Relaxed point defects in GaGeSbO6 (P42nm)

Each is one defect in a periodic cell, named by the atoms that it adds and removes. Nearby atoms may have rearranged, and its site needn't be the most stable one. Unless it was free, the lattice is the bulk crystal's, which may come from another functional.

One O vacancy (Ga10Ge10O59Sb10, charge +2), loosely relaxed in r2SCAN:
89
Lattice="0 4.5373 8.9506 9.0746 -4.5373 0 4.5373 9.0746 0" pbc="T T T"
Ga 0.011 0.018 0.002
Sb 2.404 2.404 1.32
Sb 11.275 2.193 1.439
Sb 6.786 -2.261 1.483
O 9.915 -0.98 1.54
O 5.385 -0.84 1.517
O 8.224 0.835 1.506
O 3.59 0.865 1.548
Sb 6.813 2.256 1.477
O 9.929 3.639 1.515
O 5.372 3.652 1.525
O 3.634 5.343 1.516
O 8.21 5.395 1.523
Sb 6.849 6.833 1.503
O 12.822 5.443 1.578
O 5.46 8.309 1.583
O 7.682 -1.339 2.972
Ge 4.548 0.012 2.978
Ge 9.046 -0.031 2.969
O 10.409 1.28 2.954
O 5.881 1.355 2.968
O 3.114 3.12 2.977
O 7.715 3.165 2.966
Ge 9.068 4.516 2.957
Ge 4.577 4.571 2.96
O 5.878 5.937 2.968
O 10.439 5.867 2.964
O 3.109 7.606 2.954
O 7.758 7.722 2.987
Ge 4.341 8.881 2.963
O 12.802 5.444 4.345
O 5.456 8.282 4.347
O 8.217 0.848 4.42
O 3.604 0.885 4.402
O 0.86 3.58 4.398
O 9.94 3.639 4.398
O 5.396 3.654 4.398
O 3.646 5.37 4.399
O 8.2 5.397 4.398
O 9.936 8.225 4.421
Ga 11.284 2.204 4.453
Ga 6.815 2.255 4.463
Ga 6.845 6.82 4.462
Ga 11.317 6.81 4.455
Ga 2.396 2.398 4.595
Sb 9.071 4.528 5.942
O 3.153 7.679 5.923
Sb 4.563 9.102 5.938
Sb 9.064 -0.034 5.969
O 5.927 1.407 5.992
O 10.486 1.358 5.979
O 7.67 3.119 5.987
Sb 4.585 4.57 5.961
O 10.491 5.918 5.976
O 5.942 5.987 5.972
O 7.68 7.678 5.992
O 12.2 7.658 5.981
Sb 9.065 9.083 5.97
O 5.971 10.515 5.99
O 3.175 3.185 6.077
Ge 6.808 2.259 7.434
O 5.48 3.641 7.448
O 9.989 3.596 7.419
O 8.143 5.438 7.431
O 3.648 5.486 7.435
Ge 2.286 6.813 7.36
Ge 6.816 6.817 7.436
Ge 11.343 6.802 7.42
O 9.99 8.15 7.447
O 5.489 8.2 7.423
O 3.656 10.022 7.42
O 8.164 0.901 7.456
O 0.915 3.621 7.47
O 8.155 9.997 7.463
Ge 6.815 11.355 7.476
O 10.461 5.868 8.843
O 3.202 7.753 8.763
O 7.682 3.114 8.89
O 3.147 3.168 8.903
Ga 4.542 4.542 8.925
Ga 9.041 4.501 8.91
O 1.444 5.962 8.869
O 5.912 5.951 8.886
O 7.679 7.675 8.889
O 12.212 7.656 8.915
Ga 4.599 9.128 8.916
Ga 9.079 9.065 8.941
O 5.936 10.515 8.926
O 10.48 10.456 8.895

One O vacancy (Ga10Ge10O59Sb10, charge +1, atomic moments summing to 0.7 μB), loosely relaxed in r2SCAN:
89
Lattice="0 4.5373 8.9506 9.0746 -4.5373 0 4.5373 9.0746 0" pbc="T T T"
Sb 11.286 2.201 1.448
Sb 6.803 -2.268 1.477
O 5.412 -0.867 1.509
O 9.909 -0.866 1.514
O 3.685 0.847 1.523
O 8.201 0.869 1.503
Sb 2.245 2.244 1.468
Sb 6.802 2.274 1.477
O 9.937 3.648 1.512
O 5.407 3.685 1.523
O 3.66 5.393 1.518
O 8.216 5.391 1.518
Sb 6.831 6.806 1.49
O 12.819 5.435 1.565
O 5.449 8.281 1.566
Ge 9.048 -0.009 2.948
O 7.696 -1.343 2.967
Ge 4.554 0.002 2.952
O 10.408 1.317 2.969
O 5.892 1.357 2.973
O 3.188 3.188 2.985
O 7.724 3.175 2.968
Ge 9.075 4.519 2.957
Ge 4.553 4.554 2.964
O 5.878 5.923 2.973
O 10.446 5.864 2.963
O 3.113 7.634 2.963
O 7.753 7.708 2.971
Ge 4.37 8.897 2.958
O 3.611 0.878 4.385
O 8.214 0.853 4.412
O 0.867 3.601 4.385
O 9.949 3.647 4.403
O 5.42 3.675 4.414
O 3.663 5.403 4.417
O 8.21 5.401 4.401
O 12.801 5.439 4.35
Ga 11.328 6.813 4.449
O 9.937 8.219 4.409
O 5.452 8.27 4.354
Ga 11.3 2.217 4.477
Ga 6.815 2.266 4.46
Ga 2.406 2.408 4.547
Ga 6.842 6.812 4.454
Sb 9.079 4.529 5.947
Sb 4.562 9.1 5.945
Sb 9.077 -0.025 5.954
O 5.922 1.414 5.983
O 10.487 1.372 5.996
O 7.68 3.119 5.988
Sb 4.58 4.571 5.966
O 10.491 5.929 5.971
O 5.949 5.983 5.977
O 3.148 7.683 5.963
O 7.672 7.686 5.987
O 12.214 7.653 5.975
Sb 9.062 9.088 5.953
O 5.975 10.505 5.969
O 3.173 3.177 6.063
O 8.143 0.886 7.434
Ge 6.811 2.258 7.429
O 0.903 3.597 7.448
O 5.481 3.637 7.45
O 9.995 3.616 7.428
O 8.15 5.446 7.428
O 3.652 5.481 7.443
Ge 2.284 6.814 7.426
Ge 6.815 6.819 7.436
Ge 11.346 6.81 7.418
O 5.462 8.182 7.436
O 9.993 8.159 7.43
O 3.634 9.999 7.432
O 8.157 9.995 7.452
Ge 6.805 11.342 7.463
O 1.391 5.916 8.827
O 10.455 5.907 8.841
Ga 9.078 0.003 8.93
O 3.14 3.149 8.895
O 7.691 3.112 8.88
Ga 4.546 4.54 8.93
Ga 9.049 4.522 8.916
O 5.929 5.949 8.878
O 3.13 7.675 8.9
O 7.683 7.682 8.881
O 12.209 7.669 8.908
Ga 4.529 9.067 8.937
Ga 9.082 9.063 8.932
O 10.486 10.45 8.888
O 5.92 10.486 8.908

One Ga vacancy (Ga9Ge10O60Sb10, charge -3), loosely relaxed in r2SCAN:
89
Lattice="0 4.5373 8.9506 9.0746 -4.5373 0 4.5373 9.0746 0" pbc="T T T"
Ga 9.07 -0.021 0.007
Sb 2.238 2.232 1.437
Sb 11.368 2.303 1.444
Sb 6.853 -2.302 1.487
O 5.436 -0.869 1.521
O 9.926 -0.867 1.548
O 3.694 0.852 1.515
O 8.205 0.871 1.539
Sb 6.811 2.265 1.48
O 5.412 3.661 1.508
O 9.918 3.688 1.521
O 3.685 5.403 1.519
O 8.177 5.41 1.52
Sb 6.757 6.844 1.468
O 12.714 5.426 1.568
O 5.424 8.179 1.564
O 10.434 1.365 2.95
O 3.181 3.171 2.934
Ge 4.533 4.523 2.947
Ge 4.533 9.071 2.861
O 7.701 -1.311 2.998
Ge 4.547 -0.022 2.952
Ge 9.083 0.007 3.011
O 1.362 1.357 2.969
O 5.897 1.35 2.971
O 7.722 3.187 2.97
Ge 9.065 4.565 2.955
O 5.91 5.845 2.976
O 10.387 5.926 2.991
O 3.166 7.711 2.978
O 7.759 7.689 2.975
O 3.657 0.862 4.384
Ga 2.251 2.285 4.437
O 0.874 3.684 4.449
O 5.415 3.652 4.39
O 9.94 3.675 4.408
O 3.664 5.392 4.405
O 8.194 5.42 4.415
O 12.735 5.405 4.399
Ga 6.789 6.812 4.445
O 5.398 8.183 4.39
O 9.953 8.21 4.422
O 8.226 0.883 4.454
Ga 6.83 2.25 4.465
Ga 11.333 2.259 4.453
Ga 11.361 6.811 4.471
Sb 4.55 4.514 5.946
Sb 4.538 9.065 5.921
Sb 9.058 9.092 5.949
O 5.887 1.442 5.969
O 10.493 1.414 5.993
O 3.191 3.088 5.956
O 7.636 3.194 5.97
Sb 9.071 4.549 5.958
O 5.944 5.932 5.982
O 10.468 5.951 6
O 3.136 7.662 5.988
O 7.667 7.668 5.981
O 12.195 7.669 6.002
O 5.977 10.42 5.952
Sb 9.079 0.002 6.095
O 8.1 0.977 7.398
Ge 6.831 2.249 7.432
O 0.976 3.56 7.395
O 5.471 3.625 7.438
O 9.983 3.639 7.434
O 3.656 5.442 7.43
O 8.15 5.464 7.446
Ge 6.803 6.806 7.431
O 5.457 8.146 7.424
O 9.955 8.168 7.436
O 3.627 9.972 7.415
O 8.137 9.984 7.436
Ge 6.779 11.359 7.415
Ge 2.266 6.793 7.454
Ge 11.35 6.82 7.461
O 3.179 3.102 8.877
O 7.653 3.181 8.888
Ga 4.539 4.505 8.935
O 5.936 5.929 8.884
O 10.43 5.899 8.894
O 1.434 5.964 8.85
O 12.178 7.645 8.858
O 3.18 7.711 8.886
O 7.678 7.682 8.884
Ga 4.542 9.094 8.92
Ga 9.072 9.109 8.937
O 5.96 10.428 8.874
O 10.433 10.511 8.89

One Ga vacancy (Ga9Ge10O60Sb10, charge -2, atomic moments summing to 0.9 μB), loosely relaxed in r2SCAN:
89
Lattice="0 4.5373 8.9506 9.0746 -4.5373 0 4.5373 9.0746 0" pbc="T T T"
Ga 9.067 -0.014 0.004
Sb 2.241 2.238 1.442
Sb 11.362 2.295 1.45
Sb 6.843 -2.297 1.485
O 5.43 -0.868 1.519
O 9.93 -0.867 1.539
O 3.686 0.853 1.512
O 8.205 0.868 1.537
Sb 6.81 2.266 1.479
O 5.411 3.664 1.509
O 9.926 3.687 1.518
O 3.68 5.402 1.515
O 8.181 5.407 1.519
Sb 6.767 6.834 1.47
O 12.722 5.426 1.561
O 5.429 8.192 1.558
O 3.18 3.172 2.937
Ge 4.532 4.524 2.947
Ge 4.532 9.072 2.876
O 7.707 -1.32 2.992
Ge 4.547 -0.017 2.952
Ge 9.082 0.007 3.004
O 1.357 1.356 2.966
O 5.894 1.352 2.97
O 10.432 1.364 2.953
O 7.725 3.184 2.969
Ge 9.066 4.559 2.957
O 5.902 5.856 2.974
O 10.393 5.919 2.986
O 3.174 7.713 2.972
O 7.753 7.696 2.973
O 3.657 0.863 4.388
Ga 2.255 2.285 4.44
O 0.875 3.682 4.446
O 5.414 3.654 4.393
O 9.943 3.674 4.408
O 3.66 5.393 4.404
O 8.193 5.417 4.414
O 12.734 5.407 4.402
Ga 6.791 6.811 4.448
O 5.402 8.189 4.392
O 9.955 8.209 4.42
O 8.221 0.878 4.45
Ga 6.827 2.252 4.462
Ga 11.334 2.26 4.453
Ga 11.359 6.809 4.468
Sb 4.548 4.521 5.946
Sb 4.538 9.066 5.925
Sb 9.061 9.085 5.949
O 5.898 1.433 5.975
O 10.486 1.413 5.998
O 3.181 3.097 5.964
O 7.645 3.179 5.975
Sb 9.071 4.548 5.957
O 5.941 5.936 5.984
O 10.469 5.95 5.997
O 3.136 7.662 5.986
O 7.669 7.667 5.983
O 12.202 7.67 6.006
O 5.967 10.435 5.961
Sb 9.079 0.002 6.076
O 8.1 0.966 7.412
Ge 6.82 2.26 7.433
O 0.97 3.564 7.411
O 5.467 3.626 7.437
O 9.988 3.639 7.438
O 3.647 5.444 7.433
O 8.15 5.46 7.445
Ge 2.271 6.8 7.448
Ge 6.803 6.806 7.432
O 5.457 8.151 7.426
O 9.964 8.165 7.44
O 3.623 9.973 7.422
O 8.144 9.982 7.436
Ge 6.792 11.351 7.419
Ge 11.346 6.813 7.456
O 1.418 5.955 8.845
O 3.175 3.107 8.877
O 7.657 3.174 8.886
Ga 4.542 4.512 8.933
O 5.934 5.931 8.884
O 10.435 5.907 8.892
O 3.174 7.703 8.885
O 7.679 7.68 8.883
O 12.193 7.655 8.856
Ga 4.543 9.088 8.922
Ga 9.07 9.101 8.937
O 5.955 10.436 8.874
O 10.437 10.505 8.887

One Sb vacancy (Ga10Ge10O60Sb9, charge -5), loosely relaxed in r2SCAN:
89
Lattice="0 4.5373 8.9506 9.0746 -4.5373 0 4.5373 9.0746 0" pbc="T T T"
Ga 0 0.014 0.028
Sb 6.779 6.816 1.449
Sb 6.833 -2.288 1.494
O 5.419 -0.88 1.499
O 9.935 -0.848 1.514
O 3.684 0.851 1.51
O 8.205 0.884 1.538
Sb 2.276 2.275 1.473
Sb 6.784 2.28 1.463
Sb 11.353 2.26 1.503
O 5.374 3.642 1.47
O 9.94 3.688 1.548
O 3.664 5.389 1.479
O 8.191 5.391 1.49
O 12.77 5.429 1.528
O 5.408 8.218 1.515
O 7.688 -1.283 2.944
O 1.387 1.369 2.945
Ge 4.531 4.524 2.901
O 5.922 5.824 2.912
O 10.363 5.932 2.946
O 7.785 7.672 2.919
Ge 4.555 -0.034 2.953
Ge 9.076 0.021 2.969
O 5.893 1.343 2.961
O 10.424 1.365 3.001
O 3.184 3.174 2.973
O 7.705 3.185 2.961
Ge 9.048 4.562 2.958
O 3.164 7.714 2.967
Ge 4.546 9.074 3.168
O 12.697 5.466 4.33
O 5.474 8.153 4.331
O 3.701 0.85 4.394
O 8.188 0.885 4.415
O 0.85 3.665 4.392
O 5.418 3.653 4.381
O 9.906 3.681 4.404
O 3.686 5.41 4.363
O 8.158 5.416 4.395
Ga 6.725 6.871 4.448
O 9.986 8.19 4.395
Ga 2.202 2.185 4.51
Ga 6.798 2.269 4.456
Ga 11.428 6.728 4.478
Ga 2.341 6.888 4.524
Sb 4.542 4.565 5.928
Sb 9.067 -0.029 5.969
O 5.944 1.392 5.984
O 10.432 1.356 5.988
O 7.668 3.141 5.984
O 3.177 3.181 5.971
Sb 9.066 4.579 5.956
O 5.998 5.864 5.973
O 10.399 6.009 5.992
O 3.087 7.638 6.021
O 7.745 7.603 5.977
O 12.148 7.748 5.994
Sb 9.083 9.029 5.951
O 5.984 10.514 6.01
Ge 6.807 2.269 7.433
O 5.464 3.603 7.427
O 8.121 5.454 7.449
Ge 2.303 6.853 7.389
Ge 6.746 6.857 7.428
O 8.217 9.975 7.445
Ge 6.769 11.293 7.377
O 8.146 0.934 7.456
O 0.895 3.643 7.483
O 9.931 3.638 7.457
O 3.644 5.429 7.46
Ge 11.395 6.762 7.457
O 5.516 8.076 7.485
O 10.021 8.161 7.456
O 3.541 10.068 7.489
Ga 4.532 9.076 8.653
O 3.152 3.12 8.852
O 7.67 3.153 8.89
Ga 4.541 4.513 8.921
Ga 9.05 4.572 8.936
O 5.984 5.84 8.919
O 1.4 5.95 8.87
O 10.384 5.992 8.941
O 7.753 7.628 8.918
O 3.126 7.679 8.89
O 12.159 7.763 8.942
Ga 9.093 9.049 8.936
O 5.948 10.459 8.872
O 10.472 10.475 8.892

One Sb vacancy (Ga10Ge10O60Sb9, charge -4, atomic moments summing to 0.8 μB), loosely relaxed in r2SCAN:
89
Lattice="0 4.5373 8.9506 9.0746 -4.5373 0 4.5373 9.0746 0" pbc="T T T"
Ga 0.002 0.012 0.024
Sb 6.83 -2.285 1.493
O 5.416 -0.878 1.5
O 9.938 -0.849 1.515
O 3.681 0.853 1.511
O 8.206 0.883 1.534
Sb 2.276 2.275 1.476
Sb 6.785 2.279 1.464
Sb 11.352 2.261 1.5
O 5.377 3.649 1.47
O 9.941 3.685 1.542
O 3.664 5.39 1.479
O 8.194 5.394 1.494
O 12.767 5.423 1.53
Sb 6.781 6.812 1.454
O 5.408 8.217 1.517
O 7.698 -1.296 2.949
Ge 4.53 4.526 2.904
O 5.912 5.838 2.922
O 7.773 7.681 2.927
Ge 4.552 -0.03 2.954
Ge 9.079 0.02 2.968
O 5.891 1.346 2.961
O 1.379 1.366 2.953
O 10.427 1.365 2.999
O 3.183 3.175 2.974
O 7.708 3.185 2.961
Ge 9.053 4.558 2.959
O 10.379 5.922 2.953
O 3.17 7.717 2.97
Ge 4.546 9.075 3.132
O 12.699 5.446 4.346
O 5.453 8.156 4.343
O 3.692 0.851 4.4
O 8.191 0.885 4.413
O 0.854 3.664 4.399
O 5.415 3.654 4.381
O 9.916 3.679 4.409
O 3.682 5.41 4.372
O 8.164 5.415 4.394
O 9.984 8.192 4.395
Ga 2.209 2.195 4.506
Ga 6.799 2.269 4.456
Ga 11.42 6.741 4.476
Ga 2.339 6.883 4.522
Ga 6.736 6.864 4.45
Sb 4.541 4.554 5.929
Sb 9.067 -0.016 5.966
O 5.944 1.393 5.985
O 10.442 1.37 5.988
O 7.667 3.14 5.985
O 3.167 3.167 5.973
Sb 9.062 4.577 5.955
O 5.987 5.873 5.975
O 10.41 6.001 5.993
O 7.737 7.61 5.978
O 3.109 7.656 6.031
O 12.158 7.74 5.995
Sb 9.087 9.031 5.951
O 5.961 10.493 6.012
Ge 6.807 2.269 7.433
O 5.46 3.605 7.429
O 8.125 5.453 7.45
Ge 2.297 6.845 7.398
Ge 6.756 6.845 7.427
O 8.203 9.976 7.438
Ge 6.771 11.298 7.385
O 8.151 0.932 7.457
O 0.899 3.639 7.471
O 9.942 3.638 7.451
O 3.639 5.431 7.451
Ge 11.386 6.77 7.453
O 5.514 8.094 7.46
O 10.017 8.162 7.457
O 3.556 10.06 7.467
Ga 4.53 9.073 8.682
O 3.146 3.121 8.856
O 7.672 3.15 8.889
Ga 4.538 4.515 8.922
Ga 9.054 4.566 8.936
O 1.401 5.949 8.873
O 5.969 5.859 8.91
O 10.4 5.98 8.93
O 7.736 7.641 8.909
O 3.132 7.679 8.887
O 12.174 7.745 8.932
Ga 9.088 9.056 8.935
O 5.941 10.458 8.871
O 10.472 10.476 8.891

One Ge vacancy (Ga10Ge9O60Sb10, charge -4), loosely relaxed in r2SCAN:
89
Lattice="0 4.5373 8.9506 9.0746 -4.5373 0 4.5373 9.0746 0" pbc="T T T"
Ga 4.542 9.075 0.112
O 12.696 5.448 1.424
O 5.458 8.158 1.42
Sb 6.857 -2.314 1.478
O 5.445 -0.874 1.507
O 9.921 -0.861 1.499
O 3.717 0.853 1.497
O 8.188 0.873 1.512
Sb 2.248 2.235 1.512
Sb 6.801 2.269 1.472
Sb 11.374 2.305 1.526
O 5.418 3.666 1.484
O 9.895 3.68 1.506
O 3.693 5.397 1.477
O 8.172 5.408 1.506
Sb 6.759 6.844 1.457
Ge 4.543 -0.037 2.947
Ge 4.55 4.558 2.932
O 7.688 -1.304 2.976
Ge 9.065 -0.023 2.968
O 5.894 1.349 2.965
O 10.374 1.308 2.964
O 1.434 1.411 2.98
O 3.24 3.228 2.951
O 7.715 3.187 2.964
Ge 9.069 4.572 2.953
O 5.927 5.838 2.958
O 10.372 5.932 2.97
O 3.107 7.663 2.996
O 7.779 7.677 2.956
O 3.712 0.858 4.413
O 8.187 0.878 4.43
Ga 2.251 2.235 4.424
Ga 11.355 2.296 4.437
O 0.859 3.674 4.437
O 5.429 3.657 4.405
O 9.903 3.675 4.421
O 3.677 5.402 4.412
O 8.172 5.417 4.413
O 9.982 8.192 4.411
Ga 6.809 2.266 4.457
O 12.654 5.485 4.514
Ga 6.769 6.841 4.456
Ga 11.382 6.774 4.479
O 5.49 8.125 4.511
Sb 4.534 9.073 5.801
Sb 4.538 4.53 5.939
Sb 9.071 0.005 5.986
O 5.951 1.4 5.992
O 10.471 1.408 5.988
O 3.144 3.128 5.965
O 7.668 3.14 5.992
Sb 9.054 4.564 5.96
O 5.983 5.872 6.014
O 10.408 5.992 6.036
O 7.739 7.621 6.015
O 3.11 7.653 6.008
O 12.163 7.735 6.038
Sb 9.103 9.045 5.953
O 5.959 10.489 5.99
Ge 6.813 2.268 7.444
O 0.923 3.626 7.449
O 5.452 3.615 7.42
O 9.981 3.638 7.441
O 3.631 5.44 7.438
Ge 2.275 6.813 7.438
Ge 6.779 6.826 7.425
O 5.432 8.145 7.409
O 3.619 9.973 7.418
O 8.165 9.971 7.409
Ge 6.801 11.334 7.412
O 8.169 0.941 7.46
O 8.148 5.458 7.464
Ge 11.363 6.786 7.462
O 9.998 8.171 7.473
O 3.204 3.089 8.835
O 5.98 10.407 8.835
O 7.638 3.204 8.855
Ga 4.551 4.503 8.93
Ga 9.076 4.547 8.943
O 1.414 5.941 8.86
O 5.928 5.93 8.877
O 10.47 5.942 8.92
O 3.14 7.67 8.901
O 7.672 7.682 8.877
O 12.208 7.672 8.879
Ga 4.535 9.073 8.878
Ga 9.059 9.102 8.935
O 10.411 10.519 8.856

One Ge vacancy (Ga10Ge9O60Sb10, charge -3, atomic moments summing to 0.8 μB), loosely relaxed in r2SCAN:
89
Lattice="0 4.5373 8.9506 9.0746 -4.5373 0 4.5373 9.0746 0" pbc="T T T"
Ga 4.542 9.075 0.101
O 12.699 5.439 1.444
O 5.451 8.166 1.44
Sb 6.847 -2.304 1.477
O 5.438 -0.87 1.507
O 9.925 -0.865 1.508
O 3.704 0.853 1.504
O 8.193 0.87 1.513
Sb 2.255 2.244 1.503
Sb 6.803 2.269 1.474
Sb 11.368 2.297 1.517
O 5.415 3.668 1.489
O 9.911 3.681 1.513
O 3.69 5.402 1.49
O 8.179 5.406 1.507
Sb 6.769 6.838 1.46
Ge 4.545 -0.032 2.95
Ge 4.552 4.55 2.938
O 7.693 -1.312 2.975
Ge 9.064 -0.017 2.968
O 10.385 1.317 2.963
O 1.406 1.392 2.979
O 5.893 1.351 2.964
O 3.229 3.218 2.953
O 7.718 3.186 2.964
Ge 9.067 4.568 2.955
O 5.922 5.846 2.96
O 10.378 5.927 2.97
O 3.133 7.68 3
O 7.772 7.682 2.959
O 3.699 0.86 4.408
O 8.192 0.876 4.427
Ga 2.258 2.245 4.431
Ga 11.345 2.282 4.444
O 0.863 3.671 4.429
O 5.426 3.658 4.405
O 9.916 3.673 4.416
O 3.673 5.404 4.407
O 8.176 5.413 4.413
O 9.976 8.196 4.411
Ga 6.81 2.266 4.456
O 12.669 5.475 4.49
Ga 6.777 6.829 4.454
Ga 11.37 6.781 4.474
O 5.481 8.141 4.487
Sb 4.533 9.073 5.831
Sb 4.538 4.531 5.94
Sb 9.071 0.003 5.982
O 5.949 1.401 5.99
O 10.471 1.405 5.991
O 3.142 3.13 5.97
O 7.671 3.137 5.99
Sb 9.057 4.557 5.958
O 5.972 5.888 6.008
O 10.42 5.981 6.026
O 7.724 7.632 6.006
O 3.116 7.656 5.998
O 12.174 7.719 6.027
Sb 9.097 9.052 5.952
O 5.952 10.485 5.984
Ge 6.813 2.267 7.441
O 0.922 3.624 7.449
O 5.453 3.618 7.422
O 9.986 3.636 7.441
O 3.629 5.443 7.437
Ge 2.274 6.811 7.436
Ge 6.784 6.823 7.426
O 5.436 8.149 7.412
O 3.619 9.975 7.42
O 8.161 9.973 7.412
Ge 6.801 11.337 7.415
O 8.167 0.933 7.46
O 8.15 5.457 7.459
Ge 11.359 6.79 7.456
O 9.996 8.168 7.468
O 3.197 3.097 8.842
O 5.971 10.418 8.842
O 7.646 3.194 8.858
Ga 4.55 4.51 8.929
Ga 9.076 4.545 8.942
O 1.41 5.942 8.866
O 5.927 5.933 8.878
O 10.472 5.939 8.914
O 3.141 7.672 8.896
O 7.674 7.681 8.878
O 12.211 7.671 8.882
Ga 4.536 9.075 8.888
Ga 9.061 9.097 8.935
O 10.419 10.511 8.859

One interstitial O atom (Ga10Ge10O61Sb10, charge -2), loosely relaxed in r2SCAN:
91
Lattice="0 4.5373 8.9506 9.0746 -4.5373 0 4.5373 9.0746 0" pbc="T T T"
Ga 4.514 -0.028 0.004
Ga 9.147 -0.041 0.009
Ga 4.536 4.527 0.022
Ga 9.035 4.595 0.015
Ga 0.185 -0.015 0.062
O 1.984 -0.011 0.888
Sb 2.238 2.031 1.431
Sb 6.841 -2.276 1.481
O 5.433 -0.888 1.538
O 8.233 0.849 1.513
Sb 6.812 2.244 1.485
Sb 11.397 2.32 1.498
O 5.417 3.653 1.525
O 9.924 3.687 1.503
O 3.643 5.371 1.537
O 12.792 5.406 1.533
O 8.192 5.47 1.541
Sb 6.747 7.021 1.457
O 9.969 -0.915 1.553
O 3.994 1.056 1.569
O 4.885 7.747 1.731
O 3.158 3.14 2.935
Ge 9.052 4.57 2.937
O 7.74 -1.354 2.983
Ge 4.598 0.015 2.979
Ge 9.124 -0.016 2.957
O 1.328 1.296 3.042
O 6.007 1.313 3.026
O 10.43 1.358 2.958
O 7.727 3.192 2.964
Ge 4.538 4.512 2.958
O 5.963 5.833 2.967
O 10.46 5.885 2.975
O 7.721 7.783 3.004
Ge 4.474 9.024 3.01
O 12.04 3.3 3.083
O 3.711 0.882 4.424
O 8.241 0.874 4.42
Ga 2.293 2.278 4.438
O 0.894 3.669 4.437
O 5.411 3.651 4.423
O 9.886 3.679 4.425
O 3.658 5.406 4.411
O 8.203 5.453 4.406
Ga 6.778 6.788 4.441
O 5.371 8.16 4.449
O 9.977 8.19 4.418
Ga 6.851 2.282 4.477
Ga 11.276 2.254 4.479
O 12.74 5.42 4.457
Ga 11.37 6.81 4.466
Sb 9.062 4.596 5.947
Sb 9.081 0.003 5.981
O 5.954 1.398 5.998
O 10.461 1.432 6.001
O 3.162 3.109 5.982
O 7.697 3.14 6.008
Sb 4.534 4.536 5.966
O 5.934 5.942 6.007
O 10.467 6.001 5.987
O 3.156 7.66 5.99
O 7.674 7.652 5.98
O 12.232 7.662 6.005
Sb 9.094 9.049 5.956
Sb 4.547 9.078 5.983
O 5.951 10.472 5.988
Ge 6.829 2.256 7.441
O 0.97 3.627 7.436
O 5.495 3.644 7.431
O 10.066 3.778 7.386
Ge 6.823 6.806 7.447
Ge 2.26 6.875 7.43
O 8.135 9.913 7.411
Ge 6.843 11.312 7.429
O 8.137 0.873 7.451
O 3.579 5.423 7.463
O 8.171 5.471 7.461
Ge 11.339 6.821 7.457
O 5.468 8.169 7.465
O 9.985 8.164 7.462
O 3.612 9.973 7.465
O 1.104 6.31 8.734
O 3.387 2.903 8.802
O 7.691 3.151 8.88
O 5.965 5.912 8.87
O 10.49 5.953 8.919
O 3.171 7.619 8.904
O 7.679 7.688 8.901
O 12.217 7.713 8.861
O 5.925 10.517 8.888
O 10.488 10.473 8.888

One interstitial O atom (Ga10Ge10O61Sb10, charge -1, atomic moments summing to 0.9 μB), loosely relaxed in r2SCAN:
91
Lattice="0 4.5373 8.9506 9.0746 -4.5373 0 4.5373 9.0746 0" pbc="T T T"
Ga 0.083 -0.018 0.001
Ga 4.55 4.561 0.016
O 1.754 -0.303 0.935
Sb 6.837 -2.276 1.478
O 5.443 -0.861 1.531
O 9.962 -0.86 1.535
O 3.8 0.949 1.507
O 8.209 0.855 1.518
Sb 2.262 2.222 1.463
Sb 6.812 2.266 1.482
Sb 11.369 2.311 1.509
O 5.411 3.669 1.52
O 9.926 3.683 1.506
O 3.659 5.4 1.55
O 8.212 5.429 1.53
O 12.792 5.392 1.525
Sb 6.799 6.893 1.464
O 4.91 7.709 1.864
O 7.75 -1.365 2.974
Ge 4.56 0.011 2.958
Ge 9.096 0.001 2.96
O 1.35 1.323 2.984
O 5.924 1.352 2.988
O 10.417 1.358 2.97
O 3.187 3.169 2.958
O 7.728 3.182 2.971
Ge 4.564 4.536 2.968
Ge 9.066 4.552 2.955
O 6.001 5.795 2.985
O 10.455 5.888 2.971
O 7.733 7.747 2.988
Ge 4.478 9.064 3.027
O 12.049 3.294 3.077
O 3.686 0.872 4.41
O 8.212 0.866 4.415
Ga 2.288 2.271 4.448
O 0.895 3.673 4.417
O 5.413 3.657 4.426
O 9.903 3.672 4.43
O 3.674 5.424 4.409
O 8.213 5.441 4.413
O 9.974 8.208 4.403
Ga 6.825 2.274 4.47
Ga 11.293 2.256 4.486
O 12.749 5.44 4.459
Ga 6.794 6.804 4.452
Ga 11.353 6.819 4.466
O 5.396 8.198 4.457
Sb 9.094 9.056 5.949
Sb 9.088 0.002 5.963
O 5.951 1.402 5.999
O 10.47 1.431 6.008
O 3.173 3.12 5.976
O 7.703 3.125 5.999
Sb 4.542 4.55 5.963
Sb 9.067 4.576 5.954
O 5.93 5.963 6.004
O 10.473 5.983 5.995
O 3.159 7.676 5.998
O 7.688 7.653 5.984
O 12.226 7.674 6.001
Sb 4.557 9.09 5.991
O 5.958 10.488 5.991
O 8.162 0.891 7.449
Ge 6.833 2.264 7.436
O 0.965 3.627 7.415
O 5.521 3.66 7.419
O 10.036 3.724 7.416
Ge 6.818 6.816 7.443
Ge 2.284 6.872 7.435
O 8.14 9.92 7.412
Ge 6.859 11.337 7.428
O 3.592 5.431 7.465
O 8.157 5.463 7.455
Ge 11.346 6.823 7.451
O 5.477 8.183 7.47
O 10.001 8.168 7.454
O 3.622 9.996 7.464
O 3.403 2.929 8.806
O 1.258 6.188 8.805
O 7.707 3.14 8.884
Ga 4.564 4.504 8.929
Ga 9.11 4.541 8.945
O 5.947 5.934 8.879
O 10.487 5.959 8.912
O 3.18 7.688 8.896
O 7.689 7.682 8.894
O 12.23 7.699 8.881
Ga 9.061 9.111 8.945
O 5.934 10.518 8.882
O 10.492 10.477 8.882
